Relaxed structures from a DFT study of BC adsorbed on Mo(321)

They can include metastable forms and reference structures, such as a clean host or a free molecule. Learned potentials proposed many of the starting structures, and made any amorphous part.

A slab (BCMo66), relaxed in rev-vdW-DF2 with the first 30 atoms held:
68
Lattice="9.9571 0 0 -1.9914 11.1768 0 0 0 22.5" pbc="T T F"
Mo 0 0 6
Mo 7.966 1.863 6
Mo 5.974 3.726 6
Mo 3.983 5.588 6
Mo 1.991 7.451 6
Mo 0 9.314 6
Mo 2.987 0.532 6.841
Mo 0.996 2.395 6.841
Mo 8.961 4.258 6.841
Mo 6.97 6.121 6.841
Mo 4.978 7.983 6.841
Mo 2.987 9.846 6.841
Mo 5.974 1.065 7.683
Mo 3.983 2.927 7.683
Mo 1.991 4.79 7.683
Mo 0 6.653 7.683
Mo 7.966 8.516 7.683
Mo 5.974 10.379 7.683
Mo 8.961 1.597 8.525
Mo 6.97 3.46 8.525
Mo 4.978 5.322 8.525
Mo 2.987 7.185 8.525
Mo 0.996 9.048 8.525
Mo -0.996 10.911 8.525
Mo 3.983 0.266 9.366
Mo 1.991 2.129 9.366
Mo 0 3.992 9.366
Mo 7.966 5.854 9.366
Mo 5.974 7.717 9.366
Mo 3.983 9.58 9.366
Mo 6.983 0.792 10.191
Mo 4.999 2.657 10.223
Mo 3.008 4.526 10.212
Mo 1.02 6.378 10.217
Mo -0.974 8.239 10.217
Mo 6.981 10.112 10.223
Mo 0.042 1.296 11.061
Mo 8.002 3.165 11.071
Mo 6.017 5.034 11.063
Mo 4.03 6.899 11.072
Mo 2.039 8.758 11.076
Mo 0.04 10.625 11.065
Mo 4.995 0.006 11.885
Mo 3.04 1.861 11.885
Mo 1.03 3.685 11.914
Mo -0.956 5.552 11.907
Mo 7.013 7.424 11.913
Mo 5.005 9.301 11.921
Mo 7.946 0.547 12.728
Mo 5.98 2.392 12.753
Mo 4.001 4.277 12.774
Mo 2.012 6.106 12.768
Mo 0.043 7.959 12.78
Mo 8.051 9.797 12.789
Mo 0.958 1.052 13.539
Mo 8.945 2.951 13.518
Mo 6.947 4.809 13.484
Mo 4.959 6.641 13.492
Mo 2.993 8.534 13.496
Mo 0.978 10.393 13.484
Mo 3.917 1.6 14.232
Mo 1.965 3.422 14.224
Mo -0.016 5.295 14.222
Mo 7.959 7.133 14.247
Mo 6.058 9.056 14.235
Mo 3.84 10.965 14.308
B 9.215 0.051 14.551
C 5.774 11.081 14.869

A slab (BCMo66), relaxed in rev-vdW-DF2 with the first 30 atoms held:
68
Lattice="9.9571 0 0 -1.9914 11.1768 0 0 0 22.5" pbc="T T F"
Mo 0 0 6
Mo 7.966 1.863 6
Mo 5.974 3.726 6
Mo 3.983 5.588 6
Mo 1.991 7.451 6
Mo 0 9.314 6
Mo 2.987 0.532 6.841
Mo 0.996 2.395 6.841
Mo 8.961 4.258 6.841
Mo 6.97 6.121 6.841
Mo 4.978 7.983 6.841
Mo 2.987 9.846 6.841
Mo 5.974 1.065 7.683
Mo 3.983 2.927 7.683
Mo 1.991 4.79 7.683
Mo 0 6.653 7.683
Mo 7.966 8.516 7.683
Mo 5.974 10.379 7.683
Mo 8.961 1.597 8.525
Mo 6.97 3.46 8.525
Mo 4.978 5.322 8.525
Mo 2.987 7.185 8.525
Mo 0.996 9.048 8.525
Mo -0.996 10.911 8.525
Mo 3.983 0.266 9.366
Mo 1.991 2.129 9.366
Mo 0 3.992 9.366
Mo 7.966 5.854 9.366
Mo 5.974 7.717 9.366
Mo 3.983 9.58 9.366
Mo 6.952 0.808 10.148
Mo 4.99 2.658 10.223
Mo 3.003 4.52 10.228
Mo 1.015 6.374 10.222
Mo -0.973 8.24 10.231
Mo 7.006 10.078 10.179
Mo 0.067 1.328 11.055
Mo 7.999 3.17 11.07
Mo 6.008 5.029 11.079
Mo 4.015 6.889 11.076
Mo 2.032 8.754 11.084
Mo 0.04 10.625 11.09
Mo 5.01 0 11.916
Mo 3.045 1.854 11.911
Mo 1.04 3.703 11.918
Mo -0.953 5.547 11.93
Mo 7.006 7.432 11.917
Mo 4.987 9.266 11.907
Mo 7.99 0.452 12.448
Mo 4.012 4.256 12.794
Mo 2.013 6.13 12.793
Mo 0.013 7.978 12.784
Mo 8.011 9.841 12.812
Mo 6.019 2.392 12.851
Mo 6.937 4.885 13.499
Mo 4.942 6.656 13.502
Mo 2.973 8.518 13.499
Mo 1.017 10.387 13.504
Mo 0.905 1.063 13.572
Mo 8.882 2.866 13.607
Mo 3.877 1.569 14.234
Mo 1.922 3.433 14.228
Mo -0.04 5.299 14.24
Mo 7.941 7.178 14.247
Mo 5.976 9.116 14.223
C 7.428 1.506 14.324
Mo 4.165 11.03 14.297
B 8.723 0.618 14.511

A slab (BCMo66), relaxed in rev-vdW-DF2 with the first 30 atoms held:
68
Lattice="9.9571 0 0 -1.9914 11.1768 0 0 0 22.5" pbc="T T F"
Mo 0 0 6
Mo 7.966 1.863 6
Mo 5.974 3.726 6
Mo 3.983 5.588 6
Mo 1.991 7.451 6
Mo 0 9.314 6
Mo 2.987 0.532 6.841
Mo 0.996 2.395 6.841
Mo 8.961 4.258 6.841
Mo 6.97 6.121 6.841
Mo 4.978 7.983 6.841
Mo 2.987 9.846 6.841
Mo 5.974 1.065 7.683
Mo 3.983 2.927 7.683
Mo 1.991 4.79 7.683
Mo 0 6.653 7.683
Mo 7.966 8.516 7.683
Mo 5.974 10.379 7.683
Mo 8.961 1.597 8.525
Mo 6.97 3.46 8.525
Mo 4.978 5.322 8.525
Mo 2.987 7.185 8.525
Mo 0.996 9.048 8.525
Mo -0.996 10.911 8.525
Mo 3.983 0.266 9.366
Mo 1.991 2.129 9.366
Mo 0 3.992 9.366
Mo 7.966 5.854 9.366
Mo 5.974 7.717 9.366
Mo 3.983 9.58 9.366
Mo 6.984 0.787 10.193
Mo 4.995 2.65 10.227
Mo 3.007 4.518 10.213
Mo 1.014 6.375 10.212
Mo -0.972 8.236 10.206
Mo 6.985 10.11 10.224
Mo 0.038 1.308 11.084
Mo 7.993 3.171 11.078
Mo 6.017 5.035 11.065
Mo 4.021 6.891 11.077
Mo 2.039 8.752 11.063
Mo 0.044 10.63 11.069
Mo 3.029 1.852 11.892
Mo 1.032 3.694 11.925
Mo -0.956 5.571 11.913
Mo 7.001 7.417 11.912
Mo 5.023 9.286 11.907
Mo 3.023 11.158 11.903
Mo 7.944 0.545 12.732
Mo 5.98 2.406 12.764
Mo 4.002 4.274 12.788
Mo 2.018 6.109 12.761
Mo 0.056 7.966 12.768
Mo 8.066 9.782 12.763
Mo 6.933 4.809 13.504
Mo 4.926 6.661 13.496
Mo 2.992 8.525 13.504
Mo 1.02 10.379 13.468
Mo 0.94 1.038 13.562
Mo 8.902 3.017 13.605
Mo 3.93 1.585 14.203
Mo 1.967 3.451 14.224
Mo -0.003 5.352 14.242
Mo 7.929 7.153 14.22
Mo 3.916 10.909 14.231
Mo 6.022 9.127 14.251
C 7.277 10.892 14.398
B 8.939 1.136 14.69
